Relaxed structures from a DFT study of these cases:
- Al on Zn's site with added H near the interface of amorphous Al2O3 on amorphous InGaZn4O7
- Al on Zn's site near the interface of amorphous Al2O3 on amorphous InGaZn4O7

They can include metastable forms and reference structures, such as a clean host or a free molecule. Learned potentials proposed many of the starting structures, and made any amorphous part.

A periodic cell (Al52Ga11HIn11O155Zn44, net moment 1 μB), relaxed in r2SCAN:
274
Lattice="11 0 0 0 11 0 0 0 25.5228" pbc="T T T"
Al 3.607 1.343 0.05
Zn 3.542 4.394 0.063
Zn 0.535 1.319 0.182
O 5.497 3.904 0.187
O 8.546 7.745 0.171
Al 10.668 4.576 0.351
Zn 2.211 6.962 0.411
Zn 10.495 7.895 0.443
Zn 5.068 8.618 0.382
Ga 6.631 0.488 0.508
O 6.992 9.718 0.587
In 7.533 5.793 0.677
O 3.19 8.834 0.81
Zn 8.602 2.285 1.431
O 5.975 7.191 1.44
O 2.961 5.586 1.471
O 3.947 1.856 1.71
O 10.411 1.524 1.809
O 6.854 1.347 2.116
O 7.729 3.95 2.067
O 10.84 4.466 2.137
O 0.868 7.586 2.111
In 7.74 8.432 2.122
In 5.673 3.18 2.304
Zn 4.447 6.487 2.404
O 8.619 6.551 2.535
Zn 1.334 5.676 2.638
Zn 2.368 8.878 2.662
Zn 10.72 10.875 2.785
O 9.548 9.325 2.966
O 1.677 10.67 3.048
Ga 3.047 0.952 3.064
Zn 0.322 2.755 3.144
O 4.827 4.849 3.375
In 8.935 4.795 3.627
Zn 10.516 7.676 3.563
O 3.792 7.874 3.665
O 6.965 9.569 3.667
Zn 6.325 0.587 3.834
O 2.153 2.43 3.809
O 4.398 10.953 3.819
O 5.496 2.453 4.399
Zn 5.272 8.929 4.44
O 1.854 5.462 4.529
O 10.141 3.286 4.627
Ga 8.677 10.003 4.61
O 10.305 0.15 4.777
In 3.335 3.873 4.755
Zn 5.744 5.751 4.846
O 0.969 8.403 4.862
O 9.926 6.343 5.01
Zn 2.601 7.276 5.135
Zn 1.068 10.361 5.192
O 7.705 0.448 5.329
O 7.56 4.998 5.275
O 6.373 7.38 5.6
Zn 4.342 0.566 5.673
Zn 9.456 1.608 5.857
In 0.25 4.767 5.88
Ga 8.163 6.856 5.915
O 8.93 8.673 5.861
O 4.674 4.647 6.115
O 2.49 0.28 6.174
In 6.457 3.232 6.157
O 5.138 9.799 6.184
In 10.788 8.001 6.607
O 1.928 3.593 6.653
O 3.369 7.79 6.86
Zn 6.704 10.859 6.915
Zn 1.543 1.681 7.015
O 5.397 1.47 7.053
O 8.136 2.358 7.143
H 10.053 4.264 7.167
Zn 5.414 8.225 7.268
O 0.696 6.304 7.44
Zn 2.827 9.652 7.417
O 10.718 1.506 7.547
O 0.816 9.561 7.461
O 8.753 6.881 7.745
Zn 4.732 5.125 7.981
O 6.323 4.068 8.212
Zn 2.421 6.84 8.242
Zn 9.71 3.002 8.388
O 6.746 9.576 8.397
Ga 2.032 3.862 8.523
O 5.65 6.775 8.523
Zn 4.245 1.197 8.586
Zn 0.06 10.902 8.624
Zn 7.025 2.353 8.804
O 2.58 2.13 8.902
Zn 7.34 5.653 8.875
Zn 10.312 5.727 8.878
O 3.89 10.302 8.93
O 3.187 5.145 9.129
In 8.391 8.509 9.144
O 8.806 4.522 9.388
O 0.482 4.078 9.452
O 9.533 10.162 9.659
O 5.71 1.415 9.932
O 2.425 7.731 9.893
O 8.613 2.074 10.039
Zn 5.715 10.24 10.073
O 10.45 7.153 10.225
O 1.18 10.986 10.247
O 7.542 7.095 10.419
Zn 5.532 7.292 10.398
In 2.86 9.627 10.7
Ga 8.592 0.408 10.792
In 2.146 1.722 10.983
Ga 1.088 7.272 11.041
Ga 8.452 3.688 11.105
Zn 3.475 5.13 11.221
O 6.622 3.914 11.341
O 4.795 8.862 11.251
O 7.214 10.369 11.307
Ga 5.422 2.493 11.39
Zn 0.43 4.422 11.389
Zn 10.796 9.995 11.392
O 3.72 3.207 11.522
Zn 9.008 6.94 11.722
O 3.495 0.333 11.809
O 9.625 4.952 11.861
O 4.958 6.157 11.936
O 1.197 8.823 12.032
O 1.72 5.795 12.055
O 9.789 0.434 12.173
O 0.731 2.678 12.172
O 9.407 8.655 12.623
Zn 6.487 5.312 12.764
O 8.456 2.641 12.869
Zn 4.746 7.853 12.986
Zn 7.752 9.596 13.002
O 5.644 1.63 13.12
Ga 10.188 1.993 13.13
Al 4.127 0.545 13.415
O 8.007 6.245 13.607
Zn 0.016 8.591 13.678
Zn 9.669 5.291 13.807
O 3.02 7.543 13.874
Zn 4.307 3.279 14.043
Al 2.007 6.085 14.017
Ga 7.115 2.431 14.106
Zn 1.571 2.695 14.149
O 6.35 8.336 14.095
O 2.721 4.439 14.224
O 0.221 6.681 14.225
O 3.197 1.674 14.287
O 6.184 4.081 14.323
O 4.232 9.993 14.327
O 0.205 1.247 14.413
O 10.516 3.727 14.397
O 7.218 10.647 14.591
O 1.24 9.626 14.827
Al 2.863 8.928 14.941
Al 7.573 7.322 14.968
Al 5.794 9.771 15.246
Al 0.369 10.998 15.552
O 7.797 1.899 15.757
O 9.049 7.828 15.838
Al 8.131 0.19 15.969
Al 5.891 4.783 16.049
O 4.341 5.7 16.006
O 1.821 6.019 15.985
O 9.714 10.424 15.953
O 4.584 3.253 16.143
Al 10.751 3.775 16.115
Al 2.958 4.442 16.14
Al 0.184 6.721 16.053
O 6.814 6.382 16.226
O 1.488 3.259 16.255
O 5.325 0.168 16.545
O 10.102 5.423 16.589
O 3.185 8.427 16.59
O 6.368 8.908 16.695
O 7.39 4.16 16.975
Al 9.728 8.97 16.97
O 0.908 0.531 17.058
Al 4.828 1.79 17.094
O 0.331 8.2 17.069
O 9.843 2.863 17.248
Al 3.501 6.495 17.406
Al 1.61 1.999 17.528
Al 7.95 2.535 17.525
Al 8.539 5.377 17.537
O 7.732 0.027 17.718
Al 6.411 7.463 17.793
Al 1.923 8.662 17.832
O 3.28 1.539 17.937
O 3.057 4.728 17.929
Al 6.073 10.254 17.974
O 6.154 2.338 18.198
O 5.015 6.557 18.434
O 7.773 6.607 18.568
O 2.414 7.203 18.629
O 9.469 9.434 18.67
O 2.213 10.042 18.847
O 1.083 2.939 18.925
O 8.769 1.908 19.103
Al 10.186 3.076 19.107
O 9.162 4.581 19.092
O 5.969 8.825 19.074
Al 8.93 0.145 19.242
O 5.081 0.139 19.326
Al 3.321 0.353 19.257
Al 2.496 4.185 19.485
Al 5.729 3.093 19.717
O 3.929 3.099 20.106
O 6.443 4.688 20.052
O 1.123 5.296 20.074
Al 5.18 5.928 20.078
Al 9.992 8.504 20.067
Al 8.172 5.624 20.153
O 0.719 8.412 20.153
O 10.666 0.256 20.267
Al 2.014 6.963 20.339
Al 1.173 10.145 20.429
O 9.33 6.991 20.471
O 3.558 5.575 20.639
Al 5.029 8.641 20.57
O 7.746 10.803 20.558
O 2.438 0.424 20.8
Al 6.095 0.341 20.865
O 10.519 3.033 20.947
O 3.299 8.334 20.986
O 5.897 2.066 21.148
O 5.846 7.155 21.188
Al 0.554 4.368 21.432
O 9.511 9.187 21.65
Al 10.731 1.433 21.676
O 5.286 9.981 21.664
Al 4.25 2.625 21.849
O 8.355 5.545 22.028
O 2.17 3.761 22.053
O 1.821 6.639 22.15
Al 9.019 7.293 22.196
Al 8.394 10.482 22.233
O 0.941 10.065 22.37
O 9.22 1.128 22.529
Al 3.272 5.33 22.515
Al 2.339 0.315 22.594
O 3.951 1.144 22.779
O 4.7 4.077 22.82
Al 2.964 8.064 22.763
O 1.054 1.612 22.947
O 6.825 0.317 23
O 10.769 4.816 22.973
O 7.621 7.937 23.007
Al 5.965 7.212 23.085
O 4.202 6.82 23.164
O 10.427 7.492 23.285
O 7.531 3.376 23.407
Al 8.935 4.581 23.35
Al 10.605 9.307 23.384
Al 5.058 10.559 23.392
O 3.247 9.838 23.5
Al 7.884 1.657 23.557
Al 0.81 6.355 23.672
Al 1.635 3.261 23.783
O 8.953 9.944 23.903
Al 6.018 4.213 24.013
O 2.266 5.086 24.101
O 5.741 8.86 24.101
O 6.525 5.875 24.213
O 1.937 7.854 24.249
Al 7.688 8.882 24.561
O 3.014 2.735 24.769
Al 2.112 9.559 25.029
O 5.034 0.406 25.089
O 0.383 3.157 25.11
O 9.057 4.726 25.133
O 0.286 9.53 25.101
O 8.004 1.466 25.281
O 0.325 6.146 25.438
O 2.164 0.314 25.508

A periodic cell (Al52Ga11HIn11O155Zn44, charge +1), relaxed in r2SCAN:
274
Lattice="11 0 0 0 11 0 0 0 25.5228" pbc="T T T"
O 2.162 0.314 0.004
Al 3.602 1.349 0.041
Zn 3.535 4.393 0.047
Zn 0.537 1.321 0.206
O 5.501 3.921 0.181
O 8.524 7.735 0.182
Al 10.665 4.568 0.357
Zn 2.207 6.958 0.417
Zn 10.487 7.883 0.401
Zn 5.07 8.628 0.404
Ga 6.629 0.505 0.512
In 7.52 5.796 0.647
O 6.984 9.732 0.613
O 3.194 8.829 0.81
Zn 8.6 2.339 1.415
O 2.966 5.573 1.473
O 6.009 7.177 1.46
O 3.943 1.902 1.691
O 10.402 1.567 1.834
O 6.85 1.404 2.115
O 7.713 4.01 2.082
O 0.878 7.572 2.059
In 7.742 8.444 2.139
O 10.822 4.47 2.15
In 5.641 3.201 2.288
Zn 4.452 6.479 2.388
Zn 1.337 5.673 2.642
O 8.758 6.631 2.605
Zn 2.343 8.872 2.657
Zn 10.734 10.898 2.77
Ga 3.073 0.964 3.043
O 9.543 9.373 2.963
O 1.695 10.696 3.018
Zn 0.343 2.782 3.17
O 4.837 4.854 3.406
Zn 10.471 7.654 3.457
In 8.963 4.822 3.631
O 3.808 7.872 3.631
O 6.983 9.553 3.714
O 4.456 10.94 3.712
Zn 6.388 0.535 3.777
O 2.167 2.438 3.804
Zn 5.186 9.04 4.401
O 5.346 2.416 4.466
O 1.828 5.456 4.535
Ga 8.722 10.023 4.624
O 10.185 3.349 4.692
O 1.009 8.43 4.697
O 10.367 0.154 4.773
In 3.312 3.903 4.768
Zn 5.731 5.828 4.845
O 9.926 6.365 5.113
Zn 2.603 7.244 5.079
Zn 1.174 10.403 5.126
O 7.543 5.01 5.232
O 7.754 0.493 5.316
Zn 4.47 0.769 5.569
O 6.422 7.41 5.618
Zn 9.566 1.627 5.814
Ga 8.196 6.901 5.932
O 8.975 8.723 5.923
In 0.196 4.784 6.002
O 2.626 0.373 6.053
In 6.42 3.319 6.086
O 4.68 4.668 6.152
O 5.075 9.898 6.17
In 10.907 8.07 6.453
O 1.885 3.623 6.684
O 3.4 7.769 6.756
Zn 6.724 10.832 6.84
Zn 1.626 1.661 6.982
O 8.228 2.592 6.981
O 5.624 1.557 7.137
H 8.732 3.443 7.189
Zn 5.431 8.238 7.2
Zn 3.067 9.706 7.223
O 1 9.589 7.298
O 0.753 6.408 7.409
O 10.788 1.419 7.506
O 9.909 4.364 7.698
O 8.653 6.926 7.814
Zn 4.796 5.184 8.006
O 6.508 4.217 8.249
Zn 2.501 6.92 8.209
O 6.768 9.673 8.374
Zn 4.361 1.135 8.546
Ga 2.168 3.814 8.53
Zn 0.186 10.785 8.529
O 5.556 6.883 8.569
Zn 6.997 2.409 8.729
Zn 10.282 5.923 8.722
O 2.727 2.067 8.781
Zn 10.258 2.783 8.768
Zn 7.3 5.842 8.838
O 3.95 10.277 8.905
O 3.207 5.174 9.121
In 8.338 8.611 9.141
O 9.594 10.198 9.577
O 0.778 3.607 9.732
O 2.458 7.746 9.897
O 5.79 1.423 9.95
O 8.666 2.232 9.969
Zn 5.741 10.261 10.056
O 1.204 0.002 10.183
O 10.478 7.008 10.273
O 7.555 7.102 10.39
Zn 5.486 7.356 10.421
Ga 8.653 0.452 10.682
In 2.883 9.675 10.66
In 2.065 1.806 10.88
Ga 1.133 7.267 11.038
Zn 3.48 5.142 11.216
O 7.314 10.375 11.223
O 4.813 8.938 11.299
Ga 5.333 2.449 11.396
Ga 8.32 3.454 11.392
O 6.56 3.879 11.363
Zn 10.836 10.038 11.364
O 3.672 3.218 11.45
Zn 0.419 4.401 11.488
O 9.508 4.809 11.65
Zn 8.979 6.991 11.718
O 3.425 0.405 11.798
O 4.945 6.187 11.942
O 9.879 0.557 12.019
O 1.194 8.835 11.998
O 1.712 5.779 12.052
O 0.768 2.671 12.306
O 9.413 8.718 12.58
Zn 6.423 5.307 12.789
O 8.38 2.457 12.965
Zn 4.727 7.887 13.006
Zn 7.739 9.644 12.978
O 5.577 1.606 13.126
Ga 10.201 1.985 13.192
Al 4.064 0.514 13.411
O 8.014 6.256 13.523
Zn 0.02 8.597 13.643
Zn 9.655 5.291 13.717
O 2.99 7.527 13.86
Al 1.984 6.061 14.007
Zn 4.287 3.246 14.111
O 0.163 6.659 14.14
O 6.388 8.363 14.065
Ga 7.012 2.342 14.194
Zn 1.602 2.606 14.177
O 2.711 4.411 14.211
O 6.178 4.059 14.33
O 4.22 9.954 14.316
O 3.211 1.614 14.393
O 10.378 3.699 14.366
O 0.16 1.208 14.478
O 7.203 10.699 14.573
O 1.222 9.601 14.835
Al 7.586 7.312 14.935
Al 2.845 8.895 14.951
Al 5.796 9.779 15.238
Al 0.338 10.948 15.598
O 7.758 1.881 15.815
O 9.096 7.771 15.799
O 1.729 5.996 15.909
Al 8.105 0.172 16.005
O 4.296 5.698 15.992
Al 0.092 6.727 15.991
O 9.673 10.378 15.967
Al 10.7 3.75 16.083
Al 2.89 4.468 16.125
Al 5.862 4.784 16.062
O 1.441 3.24 16.222
O 4.592 3.255 16.163
O 6.771 6.389 16.164
O 5.318 0.154 16.544
O 10.07 5.395 16.553
O 3.171 8.388 16.595
O 6.418 8.914 16.673
O 7.361 4.168 16.996
Al 9.702 8.927 16.987
O 0.866 0.513 17.093
Al 4.814 1.78 17.105
O 0.312 8.173 17.063
O 9.81 2.863 17.25
Al 3.521 6.49 17.426
Al 1.586 1.988 17.518
Al 7.92 2.536 17.557
Al 8.557 5.337 17.554
O 7.713 0.017 17.748
Al 6.415 7.449 17.766
Al 1.899 8.629 17.84
O 3.257 1.524 17.925
O 3.007 4.736 17.904
Al 6.062 10.243 17.98
O 6.136 2.328 18.215
O 5.041 6.507 18.414
O 7.789 6.604 18.528
O 2.425 7.186 18.639
O 9.447 9.414 18.675
O 2.205 10.02 18.839
O 1.07 2.938 18.909
O 5.923 8.798 19.045
O 8.758 1.902 19.118
Al 10.18 3.062 19.111
O 9.164 4.573 19.108
Al 3.304 0.337 19.248
O 5.066 0.124 19.325
Al 8.918 0.136 19.256
Al 2.478 4.18 19.469
Al 5.717 3.095 19.73
O 3.915 3.109 20.09
O 6.448 4.688 20.06
O 1.117 5.285 20.08
Al 5.182 5.925 20.083
O 0.708 8.396 20.139
Al 9.98 8.502 20.076
Al 8.165 5.62 20.159
O 10.652 0.238 20.264
Al 2.01 6.952 20.346
Al 1.167 10.13 20.424
O 9.295 6.999 20.474
O 3.555 5.581 20.634
Al 5.011 8.643 20.568
O 7.728 10.788 20.567
O 2.425 0.42 20.79
Al 6.078 0.341 20.868
O 10.523 3.013 20.945
O 3.284 8.337 20.989
O 5.869 2.063 21.154
O 5.842 7.161 21.182
Al 0.558 4.345 21.433
Al 10.722 1.413 21.677
O 9.511 9.184 21.663
O 5.279 9.976 21.669
Al 4.207 2.631 21.846
O 2.182 3.741 22.05
O 8.362 5.537 22.037
O 1.815 6.634 22.152
Al 9.008 7.287 22.206
Al 8.377 10.469 22.243
O 0.939 10.053 22.361
O 9.211 1.115 22.529
Al 3.272 5.332 22.514
Al 2.33 0.307 22.587
O 3.937 1.139 22.777
O 4.695 4.08 22.81
Al 2.953 8.066 22.767
O 1.044 1.602 22.947
O 6.815 0.313 23.012
O 10.776 4.79 22.976
O 7.611 7.943 23.008
Al 5.956 7.22 23.083
O 4.197 6.826 23.16
Al 8.941 4.563 23.35
O 10.418 7.482 23.293
O 7.529 3.37 23.403
Al 10.598 9.305 23.379
Al 5.049 10.561 23.397
O 3.24 9.838 23.507
Al 7.879 1.652 23.558
Al 0.81 6.345 23.672
Al 1.624 3.254 23.781
O 8.943 9.938 23.915
Al 6.015 4.213 23.997
O 2.263 5.082 24.094
O 5.74 8.861 24.12
O 6.519 5.876 24.2
O 1.929 7.848 24.254
Al 7.672 8.884 24.569
O 3.013 2.735 24.752
Al 2.11 9.557 25.036
O 5.033 0.413 25.095
O 0.385 3.152 25.123
O 9.05 4.709 25.14
O 0.281 9.531 25.095
O 8.005 1.477 25.287
O 0.317 6.129 25.43

A periodic cell (Al52Ga11HIn11O155Zn44, charge -1), relaxed in r2SCAN:
274
Lattice="11 0 0 0 11 0 0 0 25.5228" pbc="T T T"
Al 3.599 1.342 0.03
Zn 3.534 4.383 0.045
O 5.477 3.864 0.147
Zn 0.531 1.319 0.209
O 8.548 7.755 0.175
Al 10.658 4.566 0.338
Zn 2.213 6.97 0.404
Zn 5.069 8.625 0.399
Ga 6.614 0.492 0.525
Zn 10.495 7.89 0.464
O 6.988 9.723 0.6
In 7.544 5.807 0.68
O 3.185 8.839 0.787
Zn 8.598 2.29 1.441
O 2.975 5.586 1.443
O 5.988 7.199 1.436
O 3.94 1.848 1.686
O 10.397 1.517 1.815
O 6.843 1.36 2.133
O 7.708 3.959 2.053
O 10.829 4.452 2.12
O 0.864 7.586 2.076
In 7.738 8.444 2.154
In 5.65 3.173 2.266
Zn 4.458 6.478 2.396
O 8.639 6.56 2.535
Zn 1.328 5.667 2.592
Zn 2.371 8.866 2.651
Zn 10.735 10.869 2.8
O 9.547 9.33 2.991
O 1.688 10.651 3.029
Ga 3.062 0.929 3.058
Zn 0.321 2.76 3.141
O 4.867 4.837 3.35
Zn 10.515 7.668 3.546
In 8.905 4.795 3.634
O 3.809 7.879 3.63
O 6.989 9.589 3.716
Zn 6.362 0.564 3.844
O 2.138 2.405 3.774
O 4.435 10.921 3.767
O 5.323 2.412 4.447
Zn 5.229 8.995 4.441
O 1.911 5.467 4.46
O 10.18 3.34 4.688
In 3.356 3.843 4.695
Ga 8.703 10.018 4.661
O 10.347 0.139 4.795
Zn 5.731 5.795 4.831
O 0.975 8.382 4.832
O 9.911 6.342 5.026
Zn 2.63 7.265 5.099
Zn 1.123 10.342 5.201
O 7.536 4.981 5.288
O 7.744 0.489 5.397
Zn 4.402 0.667 5.633
O 6.389 7.412 5.571
Zn 9.559 1.643 5.809
In 0.344 4.825 5.79
Ga 8.163 6.878 5.921
O 8.942 8.694 5.935
O 2.554 0.326 6.134
In 6.314 3.275 6.128
O 4.618 4.714 6.099
O 5.054 9.823 6.217
In 10.832 8.007 6.601
O 1.886 3.586 6.659
O 3.34 7.727 6.833
Zn 6.693 10.774 6.906
Zn 1.556 1.66 7.009
O 8.28 2.697 6.984
O 5.558 1.481 7.132
H 8.542 3.629 7.051
Zn 5.417 8.169 7.235
Zn 2.995 9.657 7.313
O 0.914 9.567 7.4
O 0.613 6.215 7.458
O 10.721 1.487 7.582
O 8.713 6.809 7.753
Zn 4.713 5.186 7.976
O 6.297 4.077 8.176
Zn 2.39 6.839 8.231
O 6.784 9.599 8.429
Ga 2.061 3.855 8.513
Zn 4.276 1.188 8.573
O 5.629 6.789 8.561
Zn 0.109 10.814 8.608
Zn 6.965 2.406 8.814
Zn 9.982 2.808 8.774
O 2.619 2.131 8.907
Zn 7.347 5.644 8.858
Zn 10.277 5.731 8.918
O 3.913 10.31 8.932
In 8.396 8.484 9.104
O 3.168 5.148 9.161
O 8.859 4.419 9.314
O 0.497 3.993 9.471
O 9.561 10.128 9.675
O 2.401 7.739 9.879
O 5.703 1.406 9.966
O 8.562 2.02 10.014
Zn 5.726 10.225 10.065
O 1.193 10.992 10.246
O 10.46 7.128 10.263
O 7.562 7.078 10.43
Zn 5.556 7.304 10.413
In 2.873 9.632 10.674
Ga 8.581 0.35 10.788
In 2.164 1.727 10.982
Ga 8.439 3.68 11.093
Ga 1.103 7.275 11.058
Zn 3.493 5.136 11.212
O 6.62 3.911 11.326
O 4.784 8.86 11.269
O 7.195 10.366 11.349
Ga 5.423 2.479 11.411
Zn 0.443 4.43 11.418
Zn 10.819 10.003 11.392
O 3.734 3.215 11.598
Zn 9.005 6.967 11.733
O 3.48 0.331 11.833
O 9.616 4.936 11.838
O 4.96 6.154 11.957
O 1.205 8.826 12.047
O 9.803 0.448 12.148
O 1.728 5.794 12.073
O 0.739 2.675 12.183
O 9.407 8.66 12.663
Zn 6.493 5.314 12.758
O 8.448 2.635 12.863
Zn 4.735 7.854 12.984
Zn 7.739 9.578 13.018
O 5.641 1.622 13.143
Ga 10.183 1.992 13.124
Al 4.12 0.54 13.431
O 8.009 6.239 13.614
Zn 0.026 8.592 13.683
Zn 9.672 5.292 13.789
O 3.015 7.539 13.89
Zn 4.29 3.286 13.998
Al 2.008 6.081 14.023
Ga 7.111 2.43 14.108
O 6.342 8.325 14.11
Zn 1.57 2.678 14.153
O 2.707 4.434 14.239
O 0.222 6.675 14.236
O 3.197 1.667 14.318
O 6.18 4.079 14.318
O 4.228 9.989 14.342
O 0.186 1.246 14.422
O 10.505 3.728 14.395
O 7.212 10.636 14.606
O 1.241 9.629 14.842
Al 2.861 8.928 14.948
Al 7.57 7.313 14.971
Al 5.789 9.761 15.254
Al 0.362 10.998 15.559
O 7.796 1.893 15.759
O 9.036 7.82 15.855
Al 8.127 0.185 15.974
Al 5.883 4.774 16.041
O 4.339 5.697 16.006
O 1.825 6.021 16.003
O 9.709 10.418 15.96
O 4.582 3.252 16.138
Al 10.742 3.77 16.111
Al 2.961 4.429 16.14
Al 0.184 6.712 16.061
O 6.815 6.372 16.233
O 1.478 3.256 16.258
O 5.318 0.163 16.553
O 10.097 5.418 16.592
O 3.182 8.425 16.597
O 6.355 8.902 16.704
O 7.383 4.153 16.971
Al 9.722 8.964 16.974
O 0.894 0.533 17.067
Al 4.819 1.788 17.085
O 0.325 8.196 17.073
O 9.837 2.858 17.245
Al 3.486 6.49 17.398
Al 1.603 1.999 17.531
Al 7.944 2.532 17.523
Al 8.522 5.382 17.527
O 7.726 0.021 17.722
Al 6.4 7.46 17.796
Al 1.916 8.658 17.834
O 3.273 1.534 17.934
O 3.056 4.718 17.93
Al 6.066 10.252 17.981
O 6.146 2.332 18.192
O 5.001 6.558 18.433
O 7.761 6.605 18.571
O 2.403 7.196 18.625
O 9.462 9.43 18.672
O 2.207 10.04 18.844
O 1.076 2.936 18.928
O 8.76 1.906 19.1
Al 10.176 3.076 19.101
O 9.15 4.579 19.083
O 5.966 8.822 19.08
Al 8.922 0.143 19.242
O 5.076 0.134 19.335
Al 3.317 0.35 19.257
Al 2.492 4.183 19.489
Al 5.721 3.086 19.711
O 6.433 4.682 20.042
O 3.923 3.091 20.099
O 1.111 5.296 20.063
Al 8.164 5.622 20.149
Al 5.171 5.923 20.074
O 0.712 8.412 20.146
Al 9.985 8.501 20.067
O 10.657 0.256 20.262
Al 2.004 6.959 20.334
Al 1.165 10.145 20.428
O 9.326 6.987 20.467
O 3.548 5.568 20.629
Al 5.024 8.633 20.571
O 7.739 10.801 20.556
O 2.432 0.419 20.797
Al 6.09 0.337 20.881
O 10.503 3.033 20.939
O 3.293 8.327 20.977
O 5.893 2.066 21.143
O 5.841 7.146 21.185
Al 0.543 4.367 21.421
O 9.5 9.185 21.644
Al 10.72 1.433 21.669
O 5.284 9.968 21.667
Al 4.245 2.62 21.844
O 2.16 3.759 22.031
O 8.343 5.543 22.019
O 1.813 6.636 22.139
Al 9.009 7.29 22.193
Al 8.388 10.479 22.231
O 0.931 10.062 22.364
O 9.212 1.126 22.526
Al 3.264 5.325 22.507
Al 2.33 0.312 22.593
O 3.948 1.136 22.767
O 4.694 4.078 22.8
Al 2.957 8.059 22.755
O 1.047 1.613 22.922
O 6.816 0.318 22.984
O 10.758 4.815 22.957
O 7.614 7.935 23.009
Al 5.959 7.209 23.09
O 4.195 6.818 23.153
Al 8.926 4.577 23.34
O 10.42 7.488 23.271
O 7.527 3.37 23.389
Al 10.598 9.302 23.387
Al 5.051 10.545 23.395
O 3.242 9.83 23.484
Al 7.876 1.653 23.56
Al 0.803 6.351 23.666
Al 1.622 3.256 23.767
O 8.943 9.944 23.898
Al 6.013 4.208 23.999
O 2.255 5.079 24.08
O 5.739 8.858 24.107
O 6.517 5.869 24.206
O 1.927 7.849 24.235
Al 7.684 8.882 24.571
O 3.004 2.729 24.741
Al 2.102 9.556 25.017
O 5.029 0.399 25.079
O 0.371 3.148 25.091
O 9.05 4.726 25.116
O 0.279 9.522 25.091
O 7.98 1.47 25.284
O 0.319 6.135 25.424
O 2.154 0.317 25.463
